Relaxed point defects in MgP2 (P41212)

Each is one defect in a periodic cell, named by the atoms that it adds and removes. Nearby atoms may have rearranged, and its site needn't be the most stable one. Unless it was free, the lattice is the bulk crystal's, which may come from another functional.

Mg in place of one P atom (Mg33P63, charge +3), relaxed in r2SCAN:
96
Lattice="10.6239 0 0 0 10.6239 0 0 0 19.6258" pbc="T T T"
Mg 9.819 7.732 0.669
Mg 9.734 1.937 1.045
Mg 4.562 2.046 0.95
Mg 4.519 7.279 1.089
P 6.357 9.12 1.255
P 1.132 9.247 1.252
P 6.407 3.851 1.355
P 0.988 4.457 1.809
P 2.495 2.905 2.297
P 7.972 8.19 2.342
P 5.427 0.117 2.463
P 0.199 0.176 2.507
P 2.393 7.937 2.461
P 7.863 2.821 2.59
P 5.625 5.423 2.694
P 1.351 6.183 3.312
Mg 9.505 4.702 3.502
P 1.711 1.305 3.582
P 7.286 6.48 3.619
P 6.909 1.12 3.687
Mg 3.427 4.665 3.907
Mg 3.405 9.947 3.869
Mg 8.832 10.013 3.921
Mg 6.953 4.231 5.044
Mg 0.68 7.112 5.777
Mg 6.13 7.307 5.829
Mg 0.78 1.838 5.893
Mg 5.867 1.593 5.951
P 9.594 3.748 5.997
P 4.203 3.628 6.088
P 4.205 8.985 6.093
P 9.513 8.966 6.102
P 7.914 2.739 7.141
P 5.374 5.144 7.14
P 2.592 7.999 7.236
P 10.604 10.447 7.238
P 10.598 5.18 7.279
P 2.647 2.723 7.4
P 7.965 8.044 7.392
P 5.209 10.373 7.42
P 6.911 4.189 8.423
P 1.576 4.249 8.5
P 1.542 9.465 8.454
P 6.898 9.517 8.565
Mg 8.72 0.741 8.75
Mg 3.414 6.106 8.753
Mg 8.722 6.063 8.843
Mg 3.322 0.69 8.893
Mg 0.849 3.338 10.827
Mg 6.132 3.288 10.783
Mg 0.817 8.601 10.783
Mg 6.163 8.62 10.862
P 9.641 1.504 11.003
P 4.332 6.793 11.024
P 4.307 1.467 11.084
P 9.616 6.784 11.093
P 2.83 2.561 12.237
P 8.138 2.55 12.167
P 2.821 7.847 12.179
P 10.565 10.53 12.238
P 5.256 5.2 12.255
P 10.547 5.204 12.321
P 8.146 7.864 12.269
P 5.23 10.509 12.323
P 9.041 4.122 13.438
P 3.769 4.16 13.439
P 3.722 9.429 13.443
P 9.092 9.487 13.44
Mg 1.909 0.666 13.713
Mg 7.242 0.68 13.699
Mg 1.934 5.979 13.717
Mg 7.218 5.96 13.733
Mg 9.971 3.422 15.702
Mg 4.632 3.46 15.741
Mg 4.645 8.729 15.72
Mg 10.007 8.741 15.705
P 1.184 1.615 16.012
P 6.505 1.652 15.963
P 1.226 6.908 16.017
P 6.473 6.897 16.024
P 5.409 0.158 17.086
P 0.14 5.408 17.14
P 0.114 0.124 17.166
P 8.077 2.553 17.233
P 5.421 5.417 17.206
P 8.097 7.836 17.205
P 2.723 2.584 17.277
P 2.787 7.826 17.292
P 3.867 1.084 18.362
P 9.145 1.056 18.391
P 9.171 6.327 18.356
P 3.843 6.332 18.462
Mg 7.323 4.534 18.644
Mg 2.065 9.898 18.58
Mg 7.265 9.853 18.556
Mg 1.943 4.576 18.755

Mg in place of one P atom (Mg33P63, charge -1), relaxed in r2SCAN:
96
Lattice="10.6239 0 0 0 10.6239 0 0 0 19.6258" pbc="T T T"
Mg 4.516 7.254 0.896
Mg 4.376 2.05 1.048
Mg 9.83 7.321 1.011
Mg 10.204 1.973 1.084
P 6.407 3.741 1.194
P 1.094 9.067 1.243
P 6.21 9.212 1.198
Mg 0.944 4.85 1.825
P 2.09 2.609 2.218
P 7.703 8.073 2.278
P 7.987 2.78 2.353
P 5.386 5.32 2.379
P 2.658 8.116 2.377
P 5.439 0.2 2.513
P 0.104 10.547 2.546
P 10.335 6.43 3.362
P 6.809 6.47 3.537
P 7.054 1.154 3.596
P 1.585 1.005 3.697
Mg 3.385 4.384 3.689
P 1.889 6.483 3.688
Mg 8.734 9.772 3.878
Mg 3.485 9.95 3.915
Mg 8.66 4.681 3.976
Mg 6.002 1.8 5.84
Mg 0.599 7.122 5.822
Mg 5.931 7.148 5.833
Mg 0.601 1.783 5.897
P 4.109 3.592 6.054
P 9.414 3.634 6.177
P 4.105 8.954 6.17
P 9.441 8.988 6.202
P 5.148 5.123 7.193
P 2.526 2.705 7.331
P 10.496 5.135 7.311
P 5.19 10.453 7.287
P 7.823 2.718 7.41
P 7.822 8.036 7.375
P 2.483 8.06 7.395
P 10.461 10.478 7.378
P 1.493 4.209 8.503
P 6.719 4.239 8.488
P 6.76 9.528 8.539
P 1.48 9.572 8.569
Mg 8.575 0.733 8.842
Mg 3.322 0.758 8.783
Mg 8.592 6.043 8.782
Mg 3.308 6.057 8.754
Mg 0.786 3.296 10.773
Mg 6.076 3.316 10.779
Mg 0.771 8.619 10.805
Mg 6.072 8.605 10.8
P 4.266 6.757 11.044
P 9.566 6.782 11.04
P 4.265 1.475 11.052
P 9.576 1.472 11.063
P 2.773 2.538 12.214
P 8.077 2.551 12.2
P 2.781 7.846 12.195
P 8.081 7.852 12.205
P 5.189 5.188 12.306
P 10.499 5.189 12.267
P 5.189 10.511 12.29
P 10.491 10.51 12.308
P 9.007 4.137 13.432
P 3.7 9.439 13.436
P 8.987 9.451 13.445
P 3.694 4.125 13.46
Mg 1.877 0.652 13.717
Mg 7.179 0.674 13.715
Mg 1.87 5.972 13.69
Mg 7.193 5.98 13.72
Mg 4.664 3.448 15.74
Mg 9.983 3.449 15.689
Mg 4.665 8.793 15.72
Mg 9.946 8.807 15.722
P 1.165 7.014 15.895
P 1.196 1.637 15.968
P 6.536 1.647 15.988
P 6.511 6.992 15.956
P 0.088 5.505 17.004
P 0.136 0.155 17.142
P 5.433 0.173 17.132
P 5.464 5.467 17.081
P 2.749 2.591 17.233
P 8.136 2.567 17.223
P 2.766 7.873 17.159
P 8.075 7.918 17.218
P 3.806 6.333 18.27
P 9.176 6.4 18.328
P 3.83 1.082 18.364
P 9.231 1.111 18.427
Mg 7.354 4.568 18.609
Mg 2.03 9.847 18.628
Mg 1.848 4.613 18.656
Mg 7.327 9.929 18.654

Mg in place of one P atom (Mg33P63, charge +2, atomic moments summing to 0.5 μB), relaxed in r2SCAN:
96
Lattice="10.6239 0 0 0 10.6239 0 0 0 19.6258" pbc="T T T"
Mg 10 7.478 0.883
Mg 4.541 2.013 0.976
Mg 9.835 1.997 1.003
Mg 4.481 7.246 1.104
P 6.357 9.074 1.253
P 1.141 9.247 1.252
P 6.39 3.835 1.367
P 0.824 3.974 1.387
P 2.467 2.87 2.287
P 7.982 8.135 2.33
P 5.439 0.077 2.467
P 0.179 0.159 2.501
P 2.386 7.97 2.499
P 7.873 2.802 2.574
P 5.578 5.396 2.717
Mg 9.673 4.734 3.399
P 1.216 6.431 3.536
P 1.701 1.255 3.583
P 7.234 6.49 3.631
P 6.914 1.1 3.684
Mg 3.208 4.764 3.847
Mg 3.412 9.944 3.883
Mg 8.832 9.979 3.909
Mg 6.992 4.19 4.874
Mg 6.11 7.322 5.839
Mg 5.832 1.641 5.91
Mg 0.763 1.862 5.866
Mg 0.674 7.236 5.892
P 4.159 3.686 6.015
P 9.622 3.808 5.964
P 4.19 9.025 6.145
P 9.48 9.035 6.161
P 7.912 2.788 7.073
P 5.34 5.169 7.106
P 10.587 5.214 7.298
P 2.594 8.075 7.339
P 10.585 10.517 7.279
P 2.636 2.763 7.358
P 7.927 8.106 7.432
P 5.203 10.444 7.426
P 6.88 4.203 8.375
P 1.575 4.269 8.499
P 1.53 9.561 8.513
P 6.87 9.591 8.599
Mg 8.689 0.815 8.739
Mg 3.424 6.11 8.748
Mg 8.687 6.082 8.829
Mg 3.322 0.772 8.881
Mg 0.859 3.343 10.815
Mg 6.144 3.308 10.761
Mg 0.814 8.613 10.793
Mg 6.157 8.636 10.866
P 9.64 1.514 11.009
P 4.342 6.793 11.028
P 4.317 1.485 11.092
P 9.608 6.788 11.089
P 2.837 2.574 12.243
P 8.138 2.563 12.168
P 2.83 7.848 12.183
P 10.558 10.533 12.247
P 5.269 5.206 12.263
P 10.554 5.209 12.312
P 8.139 7.863 12.274
P 5.234 10.52 12.332
P 9.054 4.127 13.438
P 3.781 4.168 13.45
P 9.088 9.484 13.448
P 3.734 9.427 13.452
Mg 1.915 0.66 13.705
Mg 7.249 0.686 13.703
Mg 1.937 5.982 13.72
Mg 7.23 5.96 13.756
Mg 4.672 3.441 15.736
Mg 9.978 3.405 15.705
Mg 4.683 8.711 15.735
Mg 10.007 8.732 15.724
P 1.188 1.587 15.989
P 6.526 1.63 15.97
P 1.23 6.91 16.009
P 6.514 6.87 16.064
P 5.451 0.127 17.101
P 0.152 5.395 17.111
P 0.123 0.107 17.159
P 2.766 2.531 17.222
P 8.097 2.531 17.24
P 5.441 5.387 17.226
P 2.81 7.806 17.279
P 8.132 7.811 17.256
P 9.15 1.024 18.392
P 3.885 1.052 18.354
P 9.226 6.302 18.395
P 3.828 6.289 18.455
Mg 7.308 9.82 18.599
Mg 2.068 9.87 18.581
Mg 1.933 4.471 18.691
Mg 7.353 4.515 18.672

P in place of one Mg atom (Mg31P65, charge +1), loosely relaxed in r2SCAN:
96
Lattice="10.6239 0 0 0 10.6239 0 0 0 19.6258" pbc="T T T"
Mg 4.469 7.349 0.937
Mg 9.866 1.995 0.966
Mg 9.798 7.329 0.99
P 4.41 2.191 1.058
P 6.184 9.314 1.132
P 1.116 3.774 1.31
P 6.263 3.758 1.313
P 1.001 9.166 1.256
P 7.67 8.237 2.314
P 5.274 0.447 2.355
P 7.843 2.79 2.42
P 2.503 8.103 2.404
P 0.075 0.129 2.501
P 0.154 5.416 2.478
P 5.345 5.459 2.472
P 2.523 2.771 2.661
P 6.817 1.291 3.641
P 6.855 6.566 3.557
P 1.537 1.129 3.736
P 1.584 6.532 3.654
Mg 8.739 4.738 3.895
Mg 3.371 9.988 3.899
Mg 8.657 10.025 3.893
Mg 3.41 4.756 4.022
Mg 0.634 7.247 5.911
Mg 5.98 7.205 5.905
Mg 0.63 1.932 5.978
Mg 5.947 1.95 5.97
P 9.431 3.759 6.149
P 4.173 9.05 6.12
P 9.417 9.061 6.13
P 4.135 3.748 6.206
P 5.22 5.231 7.344
P 10.508 5.24 7.31
P 2.563 8.127 7.345
P 5.207 10.534 7.306
P 10.495 10.523 7.316
P 2.542 2.825 7.428
P 7.872 2.819 7.408
P 7.857 8.119 7.383
P 1.477 9.591 8.524
P 6.784 9.601 8.547
P 1.462 4.324 8.563
P 6.802 4.304 8.577
Mg 3.31 0.795 8.819
Mg 8.625 0.795 8.832
Mg 3.313 6.138 8.814
Mg 8.633 6.127 8.825
Mg 0.794 3.312 10.814
Mg 6.107 3.313 10.829
Mg 0.796 8.622 10.802
Mg 6.105 8.612 10.811
P 4.287 1.472 11.066
P 9.614 1.461 11.075
P 4.288 6.772 11.073
P 9.604 6.781 11.074
P 2.79 2.533 12.224
P 8.124 2.543 12.22
P 2.789 7.845 12.214
P 8.11 7.847 12.226
P 5.199 5.187 12.323
P 10.524 5.189 12.307
P 5.203 10.498 12.293
P 10.529 10.496 12.319
P 3.713 9.431 13.444
P 3.707 4.116 13.469
P 9.05 4.114 13.475
P 9.037 9.425 13.472
Mg 1.909 0.642 13.729
Mg 7.225 0.632 13.67
Mg 7.224 5.937 13.704
Mg 1.89 5.951 13.712
Mg 4.672 8.634 15.649
Mg 4.679 3.371 15.705
Mg 10.032 3.385 15.732
Mg 9.983 8.682 15.726
P 6.544 1.587 15.917
P 1.266 1.562 16.028
P 1.163 6.831 15.998
P 6.525 6.849 15.976
P 5.515 0.016 16.97
P 0.15 0.071 17.129
P 5.426 5.378 17.113
P 8.115 2.481 17.197
P 0.155 5.344 17.205
P 8.106 7.749 17.236
P 2.774 7.781 17.177
P 2.894 2.395 17.285
P 3.993 0.82 18.324
P 3.851 6.31 18.348
P 9.182 0.991 18.36
P 9.141 6.253 18.415
Mg 7.346 9.816 18.527
Mg 7.268 4.436 18.593
Mg 2.024 9.766 18.604
Mg 2.1 4.422 18.655

P in place of one Mg atom (Mg31P65, charge +3), relaxed in r2SCAN:
96
Lattice="10.6239 0 0 0 10.6239 0 0 0 19.6258" pbc="T T T"
Mg 9.89 1.989 0.91
Mg 4.452 7.332 0.945
Mg 9.794 7.229 1.024
P 4.456 1.967 1.109
P 6.143 3.675 1.199
P 1.158 3.76 1.185
P 6.253 9.196 1.155
P 0.951 9.097 1.301
P 7.766 2.713 2.268
P 5.323 0.268 2.405
P 5.296 5.388 2.42
P 2.48 8.042 2.419
P 7.702 8.129 2.375
P 0.09 0.138 2.482
P 2.633 2.719 2.465
P 0.195 5.282 2.488
P 6.832 6.429 3.545
P 1.659 1.111 3.603
P 6.815 1.273 3.615
P 1.596 6.444 3.66
Mg 8.723 4.619 3.866
Mg 8.681 9.993 3.92
Mg 3.448 4.708 4.041
Mg 3.383 9.874 3.961
Mg 0.685 1.901 5.944
Mg 6.005 7.129 5.935
Mg 0.642 7.19 5.925
Mg 5.953 1.896 6.001
P 9.437 3.682 6.113
P 4.195 8.97 6.148
P 9.454 9.025 6.117
P 4.149 3.69 6.207
P 10.505 5.176 7.268
P 5.227 10.476 7.307
P 10.541 10.499 7.281
P 2.555 2.773 7.421
P 7.888 2.758 7.394
P 5.22 5.179 7.358
P 2.571 8.061 7.357
P 7.893 8.082 7.363
P 1.455 4.273 8.532
P 1.499 9.555 8.506
P 6.823 9.561 8.531
P 6.831 4.253 8.557
Mg 3.328 0.756 8.824
Mg 8.66 0.764 8.834
Mg 3.308 6.089 8.849
Mg 8.657 6.096 8.82
Mg 0.761 3.326 10.806
Mg 6.1 3.332 10.833
Mg 6.098 8.636 10.807
Mg 0.8 8.668 10.827
P 4.273 1.5 11.061
P 9.575 1.49 11.104
P 4.264 6.818 11.098
P 9.607 6.822 11.07
P 2.77 2.565 12.205
P 8.103 7.884 12.215
P 8.094 2.577 12.264
P 5.185 5.224 12.323
P 10.518 5.227 12.299
P 2.789 7.903 12.262
P 5.204 10.541 12.289
P 10.51 10.548 12.351
P 3.678 4.149 13.448
P 9.042 4.166 13.477
P 3.73 9.498 13.474
P 9.009 9.461 13.474
Mg 1.917 0.689 13.718
Mg 7.187 0.657 13.691
Mg 1.878 5.996 13.703
Mg 7.208 5.999 13.691
Mg 10.066 3.428 15.68
Mg 4.655 3.473 15.668
Mg 9.984 8.748 15.694
Mg 4.647 8.791 15.726
P 6.446 1.618 16
P 1.151 6.91 16
P 6.519 7.007 15.963
P 1.344 1.61 16.087
P 5.404 5.505 17.043
P 0.161 0.136 17.135
P 8.12 2.521 17.126
P 0.12 5.408 17.174
P 8.123 7.828 17.246
P 2.743 7.878 17.193
P 5.495 0.188 17.299
P 2.885 2.579 17.363
P 9.181 1.06 18.324
P 3.862 6.411 18.323
P 9.109 6.287 18.402
P 3.859 0.988 18.51
Mg 7.227 4.479 18.472
Mg 2.06 4.636 18.612
Mg 7.443 9.828 18.625
Mg 1.902 9.75 18.681

P in place of one Mg atom (Mg31P65, charge -1), loosely relaxed in r2SCAN:
96
Lattice="10.6239 0 0 0 10.6239 0 0 0 19.6258" pbc="T T T"
P 4.062 3 0.924
Mg 9.732 2.02 1.008
Mg 9.859 7.328 0.957
Mg 4.529 7.365 0.969
P 1.017 9.216 1.202
P 0.941 3.848 1.314
P 6.39 9.129 1.262
P 6.001 3.908 1.397
P 2.493 8.122 2.346
P 5.4 0.079 2.405
P 7.655 2.794 2.376
P 7.918 8.102 2.411
P 0.18 0.198 2.484
P 0.064 5.459 2.516
P 2.562 3.058 2.55
P 5.383 5.617 2.651
P 6.841 1.14 3.602
P 1.753 1.211 3.585
P 1.548 6.588 3.619
P 7.012 6.562 3.714
Mg 3.511 9.939 3.844
Mg 8.695 4.627 3.875
Mg 8.756 10.026 3.858
Mg 3.412 4.887 4.073
Mg 0.739 1.877 5.842
Mg 5.959 1.86 5.865
Mg 0.627 7.231 5.888
Mg 6.021 7.219 5.947
P 9.472 3.666 6.115
P 4.16 3.725 6.2
P 4.14 8.995 6.153
P 9.442 9.06 6.15
P 10.52 5.178 7.26
P 5.195 10.495 7.309
P 10.547 10.534 7.292
P 2.566 2.786 7.414
P 7.871 2.756 7.357
P 5.24 5.205 7.352
P 2.544 8.073 7.387
P 7.897 8.126 7.431
P 1.466 4.278 8.541
P 6.843 4.253 8.544
P 1.484 9.576 8.538
P 6.796 9.61 8.565
Mg 3.321 0.771 8.817
Mg 8.654 0.791 8.798
Mg 3.316 6.084 8.814
Mg 8.664 6.085 8.794
Mg 0.795 3.3 10.81
Mg 6.12 3.298 10.805
Mg 0.78 8.597 10.793
Mg 6.102 8.608 10.81
P 4.287 1.468 11.067
P 9.607 1.453 11.068
P 4.274 6.772 11.066
P 9.596 6.751 11.068
P 2.789 2.527 12.226
P 8.114 2.523 12.219
P 2.769 7.829 12.216
P 8.102 7.823 12.22
P 5.201 5.18 12.295
P 10.517 5.17 12.317
P 5.196 10.488 12.296
P 10.517 10.472 12.297
P 3.699 9.421 13.44
P 3.716 4.119 13.458
P 9.037 4.097 13.478
P 9.033 9.403 13.463
Mg 1.874 0.634 13.73
Mg 7.22 0.621 13.697
Mg 7.209 5.918 13.711
Mg 1.878 5.943 13.752
Mg 4.66 3.363 15.726
Mg 4.681 8.628 15.653
Mg 9.969 3.416 15.794
Mg 9.954 8.669 15.763
P 6.542 1.587 15.915
P 1.141 1.565 15.962
P 1.141 6.824 16.023
P 6.52 6.827 15.973
P 5.474 0.01 16.942
P 0.097 0.069 17.128
P 5.389 5.389 17.125
P 2.809 2.403 17.168
P 8.057 2.497 17.249
P 2.759 7.826 17.167
P 0.205 5.317 17.265
P 8.091 7.721 17.252
P 4.002 0.957 18.271
P 9.127 0.982 18.375
P 9.128 6.21 18.424
P 3.836 6.372 18.354
Mg 7.265 9.786 18.583
Mg 2.091 9.895 18.575
Mg 7.164 4.426 18.692
Mg 2.274 4.35 18.795

P in place of one Mg atom (Mg31P65, charge +2, atomic moments summing to 0.5 μB), loosely relaxed in r2SCAN:
96
Lattice="10.6239 0 0 0 10.6239 0 0 0 19.6258" pbc="T T T"
Mg 9.896 2.021 0.919
Mg 4.467 7.365 0.945
Mg 9.809 7.289 0.996
P 1.206 3.771 1.235
P 6.207 9.312 1.204
P 4.475 2.085 1.29
P 0.981 9.158 1.268
P 6.136 3.733 1.357
P 7.714 8.221 2.337
P 7.813 2.777 2.357
P 2.495 8.101 2.402
P 0.135 0.184 2.484
P 5.345 0.384 2.535
P 0.206 5.339 2.461
P 5.324 5.493 2.521
P 2.663 2.805 2.597
P 1.584 6.52 3.64
P 6.9 6.542 3.575
P 1.666 1.145 3.667
P 6.925 1.301 3.702
Mg 8.763 4.696 3.875
Mg 8.74 10.019 3.904
Mg 3.398 9.916 3.966
Mg 3.432 4.808 4.094
Mg 0.68 1.926 5.947
Mg 0.642 7.226 5.916
Mg 6.022 7.176 5.938
Mg 5.965 1.931 6.013
P 9.442 3.721 6.126
P 9.448 9.045 6.127
P 4.147 3.72 6.223
P 4.191 8.993 6.157
P 10.517 5.212 7.275
P 5.219 10.502 7.314
P 10.538 10.52 7.282
P 2.554 2.797 7.438
P 7.895 2.799 7.411
P 5.23 5.211 7.359
P 2.568 8.083 7.364
P 7.893 8.114 7.389
P 1.455 4.3 8.546
P 1.491 9.575 8.513
P 6.815 9.596 8.545
P 6.831 4.291 8.571
Mg 3.322 0.769 8.83
Mg 8.661 0.785 8.819
Mg 3.311 6.105 8.836
Mg 8.66 6.115 8.816
Mg 0.775 3.314 10.806
Mg 6.109 3.314 10.821
Mg 0.797 8.629 10.801
Mg 6.108 8.622 10.805
P 4.287 1.477 11.067
P 9.604 1.463 11.075
P 4.275 6.801 11.08
P 9.612 6.787 11.066
P 2.78 2.545 12.203
P 8.113 2.543 12.219
P 2.78 7.863 12.236
P 8.109 7.85 12.21
P 5.198 5.205 12.302
P 10.512 5.194 12.304
P 5.208 10.51 12.294
P 10.514 10.498 12.314
P 3.694 4.139 13.432
P 9.024 4.13 13.46
P 9.026 9.422 13.464
P 3.716 9.455 13.452
Mg 7.223 0.633 13.667
Mg 1.896 0.651 13.691
Mg 1.87 5.962 13.711
Mg 7.21 5.962 13.69
Mg 4.667 3.413 15.642
Mg 9.973 3.414 15.705
Mg 4.649 8.664 15.669
Mg 9.95 8.689 15.717
P 6.496 1.598 15.921
P 1.19 1.587 15.966
P 1.124 6.835 16.011
P 6.516 6.893 15.98
P 0.103 0.099 17.098
P 5.482 0.075 17.062
P 5.396 5.411 17.082
P 2.826 2.471 17.176
P 8.069 2.497 17.186
P 0.099 5.347 17.207
P 2.738 7.798 17.175
P 8.083 7.774 17.266
P 3.812 0.847 18.208
P 9.153 1.016 18.344
P 3.846 6.342 18.341
P 9.088 6.246 18.429
Mg 7.185 4.426 18.584
Mg 2.087 4.486 18.573
Mg 1.912 9.734 18.595
Mg 7.342 9.826 18.59
